Relaxed point defects in Sr2TaO3N (Immm)

Each is one defect in a periodic cell, named by the atoms that it adds and removes. Nearby atoms may have rearranged, and its site needn't be the most stable one. Unless it was free, the lattice is the bulk crystal's, which may come from another functional.

One O vacancy (N9O26Sr18Ta9, charge +2), loosely relaxed in r2SCAN:
62
Lattice="6.0065 6.0813 6.3313 -6.0065 6.0813 6.3313 6.0065 -6.0813 6.3313" pbc="T T T"
O 2.015 -1.947 4.272
O 2.002 1.944 4.275
O -1.88 1.96 4.268
Sr 3.939 -0.012 4.45
Sr -3.959 4.037 4.466
Sr -0.02 3.971 4.46
Sr 3.993 4.028 4.472
Sr 0.015 0.001 4.572
Ta 2.03 -2.025 6.325
O 3.995 -2.045 6.299
Ta -1.963 2.019 6.327
Ta 2.032 2.02 6.326
O 3.995 2.042 6.291
N -2.111 4.048 6.286
N 1.853 4.046 6.272
N 1.866 -0.001 6.36
O -0.017 1.995 6.358
O 4.017 6.093 6.496
O -4.057 6.091 6.637
N 5.942 -4.132 6.69
N 5.939 4.154 6.666
Sr 4.045 -0.008 8.192
Sr 3.861 3.983 8.153
Sr 0.013 4.056 8.184
O 2.088 -2.074 8.342
O 6.056 1.855 8.344
O -1.992 2.055 8.346
O 2.091 2.073 8.342
O -1.732 6.087 8.326
O 1.92 6.083 8.324
O 6.059 -1.824 8.351
O 3.741 0.002 10.639
O 8.344 0.003 10.632
O 4.116 4.125 10.599
O 0.089 0.004 10.651
O -0.004 3.775 10.678
O -0.004 8.401 10.673
Sr 2.058 2.034 10.794
Sr 5.986 2.103 10.791
Sr 9.985 2.052 10.798
Sr 2.068 6.066 10.819
O 5.986 -0.005 12.375
Ta 0.044 -0.005 12.542
N -0.061 6.082 12.509
Ta 4.058 -0.005 12.639
Ta 8.04 -0.002 12.605
N 3.903 2.034 12.613
N 7.853 2.035 12.603
O 1.981 4.037 12.608
Ta 0.023 8.069 12.65
O 1.981 8.12 12.598
Ta 0.024 4.033 12.664
Ta 4.046 4.056 12.658
O 5.99 4.088 12.682
N 3.877 6.081 12.668
Sr 6.018 2.02 14.517
Sr 2.129 2.138 14.475
Sr 9.851 2.087 14.491
Sr 1.99 6.075 14.517
Sr 5.999 6.08 14.492
Sr 2.104 10.009 14.465
O 4.018 4.026 14.678

One N vacancy (N8O27Sr18Ta9, charge +3), loosely relaxed in r2SCAN:
62
Lattice="6.0065 6.0813 6.3313 -6.0065 6.0813 6.3313 6.0065 -6.0813 6.3313" pbc="T T T"
O 2.003 -1.65 4.434
O 2.001 1.62 4.431
Sr -4.007 4.06 4.416
Sr 4.084 -4.099 4.478
Sr 4.079 -0.006 4.455
Sr -0.088 4.104 4.476
Sr 4.09 4.103 4.476
N 5.845 -4.061 6.329
O 3.96 -1.888 6.335
N 5.97 -0.001 6.329
O 0.043 1.888 6.324
O 3.96 1.886 6.326
Ta 2.001 2.177 6.323
N 2.002 4.021 6.311
N -1.841 4.058 6.329
N 5.844 4.058 6.329
O -4.004 6.08 6.329
O 0.038 6.08 6.331
Ta 2.002 6.081 6.329
Sr 4.092 -4.105 8.182
O 2.002 -1.622 8.227
Sr 4.081 0.003 8.204
O 2.002 1.649 8.224
Sr -4.006 4.059 8.24
Sr -0.081 4.098 8.181
Sr 4.085 4.1 8.181
O 2.005 6.061 8.326
O 6.075 -2.059 8.361
O 6.067 2.054 8.36
O -1.997 6.08 8.354
O 6.001 6.08 8.355
O 4.011 -0.003 10.635
O 0.058 4.025 10.63
O 3.943 4.024 10.629
O 0.069 8.136 10.63
O 3.934 8.136 10.629
O 8.007 0.016 10.664
Sr 2.001 2.022 10.749
Sr 5.925 1.98 10.809
Sr 2.001 6.081 10.784
Sr 5.929 6.077 10.786
Ta 0.019 -0.001 12.66
Ta 3.985 0 12.661
O 9.973 -0.001 12.659
N 4.165 2.02 12.66
N 8.009 2.058 12.679
Ta 8.008 3.902 12.666
O 2.002 3.977 12.657
Ta 0.029 4.056 12.661
Ta 3.974 4.056 12.66
O 6.05 4.191 12.662
N 4.041 6.08 12.66
Ta 0.028 8.106 12.66
Ta 3.974 8.107 12.66
O 2.002 8.184 12.665
Sr 5.919 1.977 14.513
Sr 2.002 6.082 14.537
Sr 5.93 6.085 14.534
Sr 2.002 2.019 14.574
O 3.937 4.023 14.691
O 3.945 8.133 14.691
O 6.002 6.079 16.966

One Sr vacancy (N9O27Sr17Ta9, charge -2), loosely relaxed in r2SCAN:
62
Lattice="6.0065 6.0813 6.3313 -6.0065 6.0813 6.3313 6.0065 -6.0813 6.3313" pbc="T T T"
O 0.001 0 1.911
O 2.282 -2.165 4.296
O 2.27 2.183 4.296
Sr 4.041 -4.032 4.484
Sr 4.077 -0.012 4.496
Sr 4.047 4.025 4.484
Sr -0.001 4.113 4.492
O -0.002 2.084 6.138
Ta -1.981 2.01 6.242
Ta 1.972 1.981 6.241
N 2.182 0.001 6.306
Ta 6.003 -2.046 6.422
N 6.013 -0.001 6.393
Ta 6.001 2.042 6.421
N -2.108 4.054 6.389
N 2.106 4.067 6.387
Ta -2.003 6.093 6.353
Ta 1.994 6.068 6.353
O 4.026 -2.042 6.485
O 4.021 2.043 6.478
O -0.002 6.081 6.462
Sr 3.944 -0.005 8.153
Sr -0.006 3.964 8.188
Sr -4.03 4.128 8.197
Sr 4.022 4.119 8.199
O -1.811 1.969 8.321
O 1.811 1.985 8.317
O 6.005 -2.148 8.428
O 5.997 2.147 8.426
O -2.088 6.068 8.387
O 2.088 6.088 8.387
O -0.004 0.006 10.549
O 4.196 -0.008 10.638
O 7.814 0.006 10.638
O 3.734 3.893 10.629
O -0.005 4.126 10.643
O -0.006 8.03 10.644
O 3.718 8.244 10.626
Sr 5.995 1.966 10.821
Sr 1.955 2.054 10.816
Sr 1.92 6.087 10.828
Sr 1.955 10.112 10.816
N 0.006 2.034 12.546
O 6.005 3.991 12.469
N 0.004 10.127 12.544
O 1.995 -0.005 12.561
O 10.015 0.002 12.566
Ta 4.026 4.097 12.573
Ta 7.981 4.069 12.573
N 3.822 6.077 12.638
N 3.899 2.012 12.725
N 8.114 2.025 12.72
O 1.983 4.035 12.814
O 1.979 8.123 12.817
Sr 10.029 1.95 14.529
Sr 1.974 1.954 14.529
Sr 6.003 2.116 14.522
Sr 2.06 6.086 14.483
Sr 6.003 6.079 14.454
O 4.2 4.097 14.65
O 7.819 4.111 14.651
Ta 6.001 6.078 18.95

One Ta vacancy (N9O27Sr18Ta8, charge -5), loosely relaxed in r2SCAN:
62
Lattice="6.0065 6.0813 6.3313 -6.0065 6.0813 6.3313 6.0065 -6.0813 6.3313" pbc="T T T"
O 0.006 -0.004 2.369
O -1.964 1.999 4.298
O 1.974 2.001 4.298
Sr 4.026 0 4.503
Sr 0.002 4.043 4.518
Sr 4.238 4.297 4.542
N 6.004 -3.944 6.334
Ta 2.041 -2.054 6.331
O 3.994 -1.998 6.333
N 1.998 0 6.327
N 6.001 -0.001 6.325
O -0.001 2.013 6.328
O 3.994 1.999 6.335
Ta 2.04 2.051 6.33
N -1.916 4.053 6.331
N 1.911 4.053 6.329
O -0.001 6.082 6.332
Ta 2.038 6.079 6.333
O 3.924 6.08 6.333
Sr -0.003 4.04 8.14
Sr -4.237 4.295 8.116
Sr 4.247 4.294 8.118
Sr 4.032 0 8.155
O 6.012 -1.98 8.404
O -1.971 1.997 8.359
O 1.964 1.998 8.36
O 6.011 1.987 8.403
O -1.999 6.083 8.387
O 1.989 6.08 8.389
O 4.022 -0.002 10.602
O 8.002 0.002 10.604
O 0.001 4.089 10.586
O 4.045 4.084 10.63
O 7.975 4.08 10.631
O -0.004 8.067 10.585
Sr 6.01 2.036 10.849
Sr 1.975 6.08 10.834
Sr 1.754 1.784 10.872
Sr 10.243 1.786 10.874
Sr 1.758 10.378 10.871
Sr 6.007 6.079 10.982
O 2.081 0 12.653
Ta 3.968 -0.002 12.655
N 4.09 2.027 12.662
N 7.921 2.027 12.663
Ta 0.001 4.01 12.662
Ta 3.967 4.027 12.658
O 2.012 4.085 12.655
O 6.006 4.065 12.661
N 4.007 6.081 12.663
O 2.012 8.076 12.654
Ta 3.967 8.131 12.658
Ta 0.001 8.151 12.659
N 0 10.025 12.658
Sr 6.006 6.08 14.337
Sr 1.771 1.783 14.448
Sr 10.253 1.778 14.45
Sr 6.003 2.038 14.47
Sr 1.978 6.08 14.487
O 4.036 4.083 14.691
O 7.972 4.087 14.692
O 6.001 6.084 16.618

One Ta vacancy (N9O27Sr18Ta8, charge -4, atomic moments summing to 0.8 μB), loosely relaxed in r2SCAN:
62
Lattice="6.0065 6.0813 6.3313 -6.0065 6.0813 6.3313 6.0065 -6.0813 6.3313" pbc="T T T"
O 0.005 -0.003 2.351
O 1.993 -2.005 4.3
O 1.996 2.005 4.299
Sr 3.999 0 4.488
Sr 0.001 4.045 4.518
Sr -4.213 4.292 4.515
Sr 4.205 4.291 4.516
N 6.005 -3.921 6.333
Ta 2.04 -2.053 6.331
Ta 6.006 -2.059 6.33
O 4.002 -1.985 6.334
N 1.987 0 6.327
O -0.001 2.017 6.328
Ta 2.039 2.048 6.33
O 4.002 1.986 6.336
N -1.912 4.052 6.331
N 1.908 4.052 6.329
O -0.001 6.082 6.332
Ta 2.049 6.078 6.332
O 3.94 6.08 6.332
Sr -0.003 4.043 8.14
Sr -4.204 4.29 8.142
Sr 4.215 4.291 8.143
Sr 4.002 -0.001 8.17
O 1.988 -2 8.36
O 6.011 -1.964 8.387
O 1.986 2.001 8.36
O 6.011 1.969 8.386
O -2.03 6.083 8.386
O 2.025 6.081 8.387
O 3.987 -0.002 10.603
O 8.032 0.001 10.605
O -0.003 4.109 10.603
O 4.023 4.081 10.63
O -0.006 8.049 10.602
O 4.02 8.085 10.629
Sr 1.789 1.787 10.847
Sr 10.211 1.79 10.848
Sr 6.009 2.034 10.85
Sr 2.003 6.08 10.819
Sr 6.007 6.079 10.978
O 2.066 -0.001 12.655
Ta 3.957 -0.002 12.657
N 4.094 2.029 12.661
N 7.916 2.029 12.662
Ta 3.967 4.029 12.658
O 2.004 4.096 12.653
O 6.006 4.062 12.662
N -0.001 6.081 12.658
N 4.018 6.081 12.662
Ta 0 8.139 12.659
O 2.004 8.065 12.653
Ta 3.967 8.13 12.658
N 0.001 10.001 12.659
Sr 6.006 6.08 14.343
Sr 1.803 1.787 14.473
Sr 10.219 1.784 14.475
Sr 6.003 2.034 14.47
Sr 2.007 6.08 14.501
O 4.012 4.078 14.691
O 4.013 8.085 14.69
O 6.002 6.083 16.639

One interstitial O atom (N9O28Sr18Ta9, charge -2), loosely relaxed in r2SCAN:
64
Lattice="6.0065 6.0813 6.3313 -6.0065 6.0813 6.3313 6.0065 -6.0813 6.3313" pbc="T T T"
O 0.181 0.092 1.922
O 2.004 2.06 4.085
O -1.947 2.055 4.237
O 1.994 -1.765 4.333
Sr 0.242 0.2 4.487
Sr 3.844 0.184 4.523
Sr 0.231 3.896 4.486
Sr 3.868 3.927 4.505
O -0.032 2.053 6.248
O 4.013 2.091 6.189
O 3.997 -2.028 6.287
Ta -1.955 2.033 6.264
N -2.183 4.069 6.306
N 5.968 4.088 6.343
Ta 2.04 -2.044 6.353
N 5.902 0.025 6.39
Ta 2.034 6.031 6.422
O 3.99 6.104 6.406
O 0.009 6.075 6.527
N 1.972 0.087 6.562
N 1.957 4.028 6.586
Ta 2.092 2.015 7.056
Sr 4.084 -4.055 8.123
Sr 4.173 -0.238 8.238
Sr -3.987 4.066 8.169
Sr -0.245 4.108 8.196
Sr 4.257 4.217 8.213
O 6.149 -2.059 8.271
O 6.361 2.089 8.32
O -2.126 6.134 8.28
O 2.168 -2.165 8.368
O 2.11 6.347 8.39
O 0.868 2.035 8.595
O 3.319 2.007 8.597
O 4.465 -0.109 10.632
O 4.353 4.19 10.627
O -0.028 4.311 10.58
O 0.042 8.131 10.58
O 8.037 -0.171 10.69
Sr 5.973 2.021 10.726
Sr 2.048 2.1 10.667
Sr 9.979 1.942 10.783
Sr 1.972 6.166 10.8
Sr 1.993 10.001 10.793
O 2.001 0.048 12.249
O 2.01 4.057 12.421
O 1.978 8.096 12.448
Ta 0.059 -0.021 12.519
N 3.939 2.04 12.523
N -0.11 2.057 12.503
N 7.923 2.055 12.491
Ta 0.046 4.047 12.534
Ta 4.06 -0.012 12.562
Ta 4.068 4.083 12.585
Ta 0.005 8.086 12.647
N 3.855 6.099 12.655
O 6.027 4.089 12.818
Sr 2.026 2.038 14.387
Sr 6.004 2.031 14.469
Sr 5.802 6.027 14.517
Sr 2.001 6.093 14.49
O 3.945 4.02 14.629
O 3.836 8.14 14.646
O 5.705 5.972 16.914

One interstitial N atom (N10O27Sr18Ta9, charge +1), loosely relaxed in r2SCAN:
64
Lattice="6.0065 6.0813 6.3313 -6.0065 6.0813 6.3313 6.0065 -6.0813 6.3313" pbc="T T T"
O -2.003 2.079 4.299
O 1.862 -1.872 4.375
O 1.923 1.845 4.355
Sr -0.083 4.095 4.5
Sr 4.071 4.091 4.532
N 2.578 0.02 6.233
O 4.008 -2.21 6.281
Ta 6 -2.064 6.338
N 5.841 0.024 6.337
Ta -2.003 2.033 6.326
O -0.069 2.234 6.329
Ta 1.987 2.162 6.327
N -2.224 4.088 6.334
N 1.971 4.077 6.274
Ta 5.989 2.004 6.365
O 4.008 2.24 6.353
Ta -2.018 6.065 6.353
Ta 6.027 6.054 6.387
N 1.378 0.012 6.47
O -4.04 6.104 6.47
Sr 4.031 -4.068 8.171
Sr -0.039 4.088 8.182
Sr 4.009 4.085 8.18
O 2.089 -1.852 8.327
Sr 4.101 -0.008 8.27
O 1.987 1.939 8.314
O 1.968 6.042 8.347
O 5.985 -1.99 8.377
O -1.982 2.057 8.385
O 6.017 2.058 8.39
O -1.796 6.096 8.352
O 5.849 6.135 8.382
O 8.011 0.079 10.64
O 0.051 4.13 10.622
O 0.016 8.128 10.629
O 4.064 0.063 10.666
O 4.05 4.066 10.655
Sr -1.814 6.066 10.725
Sr 1.966 2.025 10.822
Sr 5.951 2.02 10.834
Sr 1.974 6.074 10.847
Sr 5.859 6.07 10.754
Sr 1.948 10.098 10.818
Sr 10.05 1.979 10.863
O 5.984 0.005 12.626
N 0.014 2.042 12.643
Ta 8.003 0.01 12.655
O 9.986 0.013 12.667
N 3.789 2.036 12.708
N 7.971 2.032 12.705
Ta 7.998 3.945 12.687
Ta 4.008 4.015 12.687
O 1.963 4.138 12.684
N 3.942 6.108 12.664
O 1.958 8.06 12.693
N 0.009 10.166 12.665
O 5.943 3.872 12.756
Sr 5.958 1.965 14.519
Sr 1.959 2.058 14.533
Sr 1.986 6.069 14.502
Sr 1.979 10.071 14.534
Sr 5.762 6.103 14.641
O 3.966 4.127 14.732
O 5.96 6.112 17.004

One interstitial N atom (N10O27Sr18Ta9, charge +3), loosely relaxed in r2SCAN:
64
Lattice="6.0065 6.0813 6.3313 -6.0065 6.0813 6.3313 6.0065 -6.0813 6.3313" pbc="T T T"
O 0.142 -0.044 1.955
O 2.019 -2.015 4.255
O -1.744 1.963 4.263
Sr 4.064 -4.035 4.404
Sr 4.057 -0.052 4.398
O 2.029 2.338 4.431
Sr -3.962 4.057 4.421
Sr 4.021 4.053 4.427
Sr -0.015 4.049 4.463
N 2.039 -0.016 6.131
N -1.994 4.038 6.221
O 4 -2.041 6.33
Ta 5.976 -2.01 6.321
Ta 2.009 1.792 6.31
O 0.097 2.156 6.471
O 3.979 2.189 6.455
O 0.076 5.945 6.498
O 4.002 5.917 6.467
N 2.029 4.011 7.337
Sr -3.988 4.054 8.124
Sr 4.067 -4.018 8.193
Sr 4.078 -0.03 8.188
Sr -0.544 4.069 8.215
Sr 4.582 4.078 8.248
O 5.983 -2.059 8.32
O 2.036 -2.044 8.264
O 6.102 2.03 8.289
O -2.193 6.024 8.287
O 2.048 1.576 8.393
N 2.012 3.665 8.439
O 2.066 6.504 8.382
O 4.27 0.016 10.59
O -0.174 4.042 10.612
O 4.116 4.048 10.614
O -0.299 8.043 10.599
O 8.03 -0.422 10.84
Sr 5.958 2.028 10.771
Sr 2.015 2.119 10.777
Sr 2.011 5.995 10.755
Sr 5.955 6.049 10.771
O 2.04 0.06 12.333
O 2.037 8.024 12.344
N 8.041 2.014 12.428
Ta -0.006 0.024 12.557
Ta 3.967 0.025 12.561
N 0.12 2.005 12.612
N 4.181 2.015 12.649
O 2.034 4.048 12.55
Ta 7.999 4.017 12.588
N 0.12 6.069 12.634
Ta -0.011 8.116 12.563
Ta 3.964 8.083 12.561
N 0.243 10.114 12.557
Ta 8.013 0.198 12.743
O 6.066 4.042 12.674
Ta 3.989 4.058 12.659
N 4.183 6.071 12.663
Sr 1.998 2.021 14.511
Sr 5.979 2.05 14.509
Sr 5.98 6.039 14.497
Sr 2.009 6.065 14.527
O 3.832 8.143 14.622
O 3.925 4.032 14.656
O 5.719 6.079 16.921

One interstitial N atom (N10O27Sr18Ta9, charge -1), loosely relaxed in r2SCAN:
64
Lattice="6.0065 6.0813 6.3313 -6.0065 6.0813 6.3313 6.0065 -6.0813 6.3313" pbc="T T T"
O 0.107 0 2.014
O -1.947 2.002 4.301
O 2.035 2.332 4.254
Sr 4.164 -0.007 4.449
Sr 0.083 4.029 4.484
Sr 3.924 4.029 4.496
Sr -3.984 4.076 4.473
N 1.931 -0.011 5.613
N 5.837 -4.053 6.327
Ta 2.035 -1.979 6.338
O 3.984 -1.96 6.334
N 5.955 0.001 6.336
O -0.011 1.948 6.338
Ta -1.968 2.036 6.332
Ta 2.035 1.979 6.332
O 3.983 1.962 6.314
N -2.099 4.045 6.335
N 1.913 4.058 6.334
N 5.837 4.055 6.322
O -4.014 6.081 6.332
Ta -1.947 6.083 6.34
Ta 2.042 6.081 6.331
O -0.006 6.081 6.354
N 1.952 0.011 7.07
Sr 4.178 0.006 8.222
Sr 0.09 4.021 8.181
Sr 3.94 4.03 8.168
Sr -3.996 4.076 8.19
O 6.063 -1.999 8.359
O -1.946 1.992 8.363
O 6.036 2.006 8.359
O 2.055 2.339 8.417
O -2.008 6.076 8.356
O 2.055 6.087 8.386
O 0.126 0.006 10.639
O 4.021 0 10.65
O 8.024 -0.005 10.608
O 8.048 3.752 10.582
O 0.029 4.092 10.631
O 4.085 4.072 10.633
O 0.057 8.07 10.631
Sr 5.8 6.081 10.742
Sr 2.023 2.002 10.806
Sr 6.089 2.059 10.814
Sr 9.934 2.056 10.826
Sr 1.979 6.084 10.827
O 9.991 0.001 12.643
O 1.984 3.995 12.643
Ta 0.035 -0.001 12.655
N 3.907 2.034 12.671
N 7.92 2.024 12.66
Ta 0.039 4.034 12.66
Ta 4.039 4.048 12.664
O 5.996 4.133 12.69
N 3.803 6.081 12.654
Ta 0.039 8.127 12.659
O 1.984 8.168 12.669
Sr 2.009 2.009 14.522
Sr 9.944 2.046 14.498
Sr 6.099 2.057 14.512
Sr 1.988 6.079 14.497
Sr 5.802 6.083 14.581
O 8.059 3.742 14.745
O 4.035 4.093 14.695

One interstitial N atom (N10O27Sr18Ta9, charge -3), loosely relaxed in r2SCAN:
64
Lattice="6.0065 6.0813 6.3313 -6.0065 6.0813 6.3313 6.0065 -6.0813 6.3313" pbc="T T T"
O 0.039 0.256 1.926
Sr 3.739 0.083 4.433
O -1.824 2.095 4.373
O 1.903 2.096 4.361
Sr 0.023 -0.014 4.458
Sr -3.958 4.057 4.5
Sr 3.957 4.057 4.515
Sr 0.037 4.055 4.634
O 4.044 2.005 6.113
N 1.888 0 6.252
Ta 2.036 -2.028 6.378
O 3.954 -2.029 6.38
Ta 2.033 1.995 6.438
Ta -1.997 6.103 6.431
Ta 2.03 6.111 6.443
N -1.92 4.051 6.468
N 2.016 4.056 6.459
N 6.022 4.052 6.485
O 0.044 2.047 6.745
O 0.043 6.059 6.767
Sr 4.278 -3.846 8.135
Sr 4.279 -0.209 8.134
Sr -3.997 4.064 8.191
Sr 3.961 4.055 8.248
O 2.522 1.823 8.324
O 6.039 1.763 8.259
Sr -0.018 4.046 8.273
O 2.533 6.287 8.324
O 2.092 -2.029 8.397
O -2.368 6.257 8.363
O 6.025 -2.03 8.619
O -1.277 4.054 10.296
N 1.327 4.061 10.284
O 7.75 4.054 10.62
O 0.117 8.352 10.561
O 4.185 -0.071 10.707
O 7.904 -0.065 10.695
Sr 2.29 1.856 10.724
O 4.332 4.044 10.661
Sr 2.275 6.27 10.722
Sr 9.74 1.946 10.763
Sr 6.031 2.041 10.787
Ta 0.109 4.06 11.691
N 0.066 2.073 12.309
N 0.066 6.035 12.315
O 10.05 0.025 12.445
Ta 0.011 0.047 12.538
O 2.037 -0.02 12.519
Ta 0.01 8.075 12.545
O 2.037 8.129 12.535
N 4.176 2.02 12.61
N 7.89 2.028 12.585
N 4.17 6.082 12.6
Ta 3.997 4.061 12.679
O 2.091 4.048 12.81
Ta 4.008 8.099 12.761
O 6.034 4.058 12.929
Sr 5.992 2.147 14.49
Sr 1.811 2.201 14.479
Sr 1.809 5.905 14.476
Sr 5.986 5.972 14.489
O 4.027 4.052 14.743
O 3.673 7.91 14.695
O 6.109 5.828 16.891

One interstitial N atom (N10O27Sr18Ta9, charge +2, atomic moments summing to 0.6 μB), loosely relaxed in r2SCAN:
64
Lattice="6.0065 6.0813 6.3313 -6.0065 6.0813 6.3313 6.0065 -6.0813 6.3313" pbc="T T T"
O 0.154 -0.031 1.955
O -1.78 1.956 4.261
Sr 4.044 -4.033 4.414
Sr 4.058 -0.04 4.406
Sr -3.963 4.043 4.429
Sr 3.995 4.043 4.449
O 2.03 2.367 4.477
Sr 0.017 4.04 4.477
N 2.033 -0.034 6.063
N -1.963 4.041 6.217
Ta 5.982 -2.013 6.309
O 4.004 -2.043 6.357
Ta 2.001 1.776 6.38
O 0.071 2.087 6.467
O 3.996 2.104 6.469
O 0.054 6.016 6.475
O 4.018 6.014 6.47
N 2.037 4.05 7.266
Sr -3.991 4.051 8.122
Sr 4.061 -4.016 8.183
Sr 4.078 -0.062 8.185
Sr -0.46 4.08 8.199
Sr 4.51 4.087 8.231
O 2.042 -2.05 8.273
O 6.011 -2.069 8.321
O 6.125 2.038 8.298
O -2.2 6.031 8.286
O 2.035 1.424 8.373
N 2.026 3.729 8.43
O 2.04 6.532 8.396
O 4.271 0.017 10.583
O 8.036 4.002 10.58
O -0.222 4.052 10.621
O 4.183 4.061 10.629
O -0.277 8.038 10.599
Sr 2.018 2.133 10.705
O 8.034 -0.406 10.839
Sr 5.964 2.035 10.779
Sr 2.019 6.02 10.757
Sr 5.947 6.055 10.777
O 2.039 0.041 12.315
N 8.037 2.013 12.449
O 2.037 8.044 12.367
O 2.039 4.054 12.512
N 0.208 10.117 12.549
Ta -0.003 0.036 12.553
Ta 3.966 0.028 12.555
N 0.159 2.017 12.601
N 4.151 2.021 12.644
Ta 7.999 4.023 12.588
N 0.146 6.065 12.638
Ta -0.014 8.11 12.579
Ta 3.971 8.09 12.581
O 6.067 4.04 12.698
Ta 3.984 4.056 12.651
N 4.158 6.069 12.671
Ta 8.007 0.184 12.759
Sr 2.005 2.028 14.517
Sr 5.969 2.058 14.499
Sr 5.97 6.011 14.503
Sr 2.008 6.072 14.528
O 3.824 8.141 14.632
O 3.917 4.03 14.663
O 5.701 6.083 16.92

One interstitial Sr atom (N9O27Sr19Ta9, charge +2), loosely relaxed in r2SCAN:
64
Lattice="6.0065 6.0813 6.3313 -6.0065 6.0813 6.3313 6.0065 -6.0813 6.3313" pbc="T T T"
O 0.215 -0.016 2.08
O -2.131 2.164 4.135
O 2.03 -2.049 4.251
O 2.03 1.99 4.251
Sr 3.998 -0.048 4.442
Sr 3.966 4.004 4.381
Sr -0.03 4.052 4.448
Sr 0.475 -0.036 4.517
O 0.019 1.994 6.209
O 4.02 -2.032 6.268
N 2.139 -0.033 6.309
Ta 1.956 1.989 6.285
O 4.018 1.955 6.269
N -1.908 3.986 6.27
N 2.159 4.02 6.313
Ta 1.987 6.03 6.35
Ta 5.923 6.018 6.337
O 4.026 6.05 6.8
Sr 3.989 -3.685 8.038
Sr 3.985 3.589 8.037
Sr 4.002 -0.059 8.126
Sr -0.031 4.018 8.114
O 5.947 -2.033 8.316
O 1.947 1.982 8.309
O 5.957 1.985 8.323
O -2.055 6.022 8.291
O 1.779 6.052 8.406
Sr 4.018 6.041 9.489
O 3.887 3.822 10.464
O 4.02 -0.06 10.579
O -0.073 4.084 10.588
O -0.072 8.044 10.589
O 8.155 -0.03 10.665
Sr 9.971 1.974 10.719
Sr 5.977 1.948 10.785
Sr 1.998 1.978 10.781
Sr 1.994 10.097 10.784
Sr 1.564 6.049 10.858
N 4.183 6.034 12.183
O 2.001 -0.04 12.527
O 6.028 4.004 12.544
Ta 3.964 4.053 12.53
Ta 3.962 8.061 12.539
Ta 3.953 -0.022 12.611
O 6.044 -0.046 12.593
N 0.108 2 12.644
N 4.099 1.996 12.602
N 8.16 1.994 12.643
Ta -0.037 3.988 12.609
Ta 7.966 3.992 12.616
O 2.011 4.063 12.57
O 2.01 8.023 12.575
Ta -0.041 8.054 12.618
N 0.06 6.053 12.691
N 0.102 10.103 12.653
Sr 1.998 1.98 14.442
Sr 5.983 1.986 14.444
Sr 1.998 10.099 14.439
O 3.988 4.209 14.53
Sr 1.987 6.036 14.489
Sr 5.933 6.043 14.469
O 3.986 7.855 14.537
O 7.964 4.042 14.64
O 5.686 6.052 17.011

One interstitial Ta atom (N9O27Sr18Ta10, charge +5), loosely relaxed in r2SCAN:
64
Lattice="6.0065 6.0813 6.3313 -6.0065 6.0813 6.3313 6.0065 -6.0813 6.3313" pbc="T T T"
O 0.252 0.219 2.058
O 2.011 -2.017 4.232
O -2.015 2.079 4.229
Sr 3.991 -0.125 4.432
O 1.873 2.242 4.358
Sr -3.94 4.045 4.427
Sr -0.094 4.054 4.427
Sr 0.192 0.061 4.535
Sr 3.986 4.055 4.57
O 3.991 1.841 6.11
O 3.99 -2.046 6.227
N 1.978 -0.013 6.264
Ta 1.962 1.935 6.262
O -4.041 5.933 6.274
O 0.004 5.939 6.273
Ta 5.982 -6.035 6.356
N -2.011 3.96 6.385
O 0.029 2.055 6.47
N 2.494 3.959 6.929
N 5.478 3.984 6.936
Ta 3.994 3.068 7.956
Sr 3.991 -3.633 8.089
Sr 3.995 -0.233 8.136
Sr -4.052 4.148 8.149
Sr 0.024 4.151 8.147
O 6.029 -2.063 8.242
O 2.453 1.704 8.342
O 5.535 1.714 8.342
O -2.023 6.122 8.311
O 1.716 6.283 8.387
Sr 3.991 5.816 8.983
O 3.991 3.632 9.8
O 3.981 -0.182 10.633
O -0.061 4.082 10.558
O 8.05 -0.303 10.747
O 0.094 8.316 10.686
Sr 2.107 1.947 10.754
Sr 5.884 1.968 10.759
Sr 9.986 2.002 10.753
Sr 1.784 6.127 10.862
N 3.994 5.969 12.227
N 0.01 1.993 12.531
N 3.993 2.016 12.511
N 7.964 1.996 12.54
Ta 0.029 3.988 12.529
O 2.02 4.018 12.501
O 5.959 4.021 12.53
Ta 7.95 4.022 12.54
Ta 3.991 0.008 12.648
N 0.004 6.069 12.59
Ta 0.008 7.994 12.588
Ta 8.001 0.072 12.686
Ta 3.986 8.116 12.682
Ta 3.986 4.089 12.768
O 1.944 8.144 12.79
O 9.995 0.241 12.855
Sr 1.958 2.035 14.513
Sr 6.026 2.04 14.512
O 7.965 4.013 14.58
Sr 1.953 6.016 14.565
Sr 6.019 6.02 14.564
O 3.982 7.732 14.625
O 3.977 4.183 14.651
O 5.93 5.771 17.079

O in place of one N atom (N8O28Sr18Ta9, charge +1), loosely relaxed in r2SCAN:
63
Lattice="6.0065 6.0813 6.3313 -6.0065 6.0813 6.3313 6.0065 -6.0813 6.3313" pbc="T T T"
O 0.042 -0.002 2.033
O 1.998 -1.936 4.321
O 1.993 1.928 4.318
Sr 4.033 -4.073 4.493
Sr 0.044 -0.001 4.505
Sr 3.957 -0.004 4.51
Sr -0.038 4.074 4.486
Sr 4.034 4.075 4.492
N 5.881 -4.057 6.33
O 3.982 -1.997 6.335
O 2.014 -0.001 6.33
N 5.898 -0.001 6.33
O 0.024 1.999 6.328
O 3.982 1.995 6.323
Ta 1.999 2.112 6.326
N 2.012 4.037 6.325
N -1.868 4.055 6.33
N 5.881 4.055 6.33
Ta -5.994 6.08 6.33
O -4.007 6.081 6.33
O 0.024 6.08 6.331
Ta 1.998 6.081 6.33
Sr 3.958 0.001 8.149
Sr 4.036 -4.077 8.168
Sr 0.044 0 8.154
Sr -0.036 4.072 8.173
Sr 4.034 4.072 8.167
O 1.991 -1.931 8.34
O 1.998 1.934 8.337
O 1.994 6.075 8.347
O 6.088 -2.043 8.359
O 6.08 2.04 8.359
O -2.041 6.08 8.363
O 0.043 -0.001 10.627
O 3.965 -0.002 10.627
O 7.998 0.003 10.643
O 0.074 4.038 10.632
O 3.928 4.04 10.631
O 0.085 8.123 10.632
O 3.924 8.12 10.633
Sr 2.003 2.04 10.783
Sr 5.971 2.007 10.818
Sr 2 6.083 10.787
Sr 2.002 10.121 10.785
Ta 3.982 0.001 12.661
O 9.988 -0.001 12.66
N 4.139 2.023 12.66
N 8.019 2.042 12.665
O 2 4.047 12.658
Ta 8.006 3.968 12.663
Ta 0.01 4.057 12.661
Ta 3.986 4.059 12.66
O 6.03 4.081 12.66
N 4.125 6.08 12.66
Ta 0.009 8.103 12.661
O 2.001 8.114 12.666
Ta 3.986 8.106 12.662
Sr 2.003 2.041 14.537
Sr 5.969 2.008 14.504
Sr 2 6.079 14.534
Sr 2.003 10.121 14.538
O 3.927 4.039 14.689
O 3.93 8.118 14.69
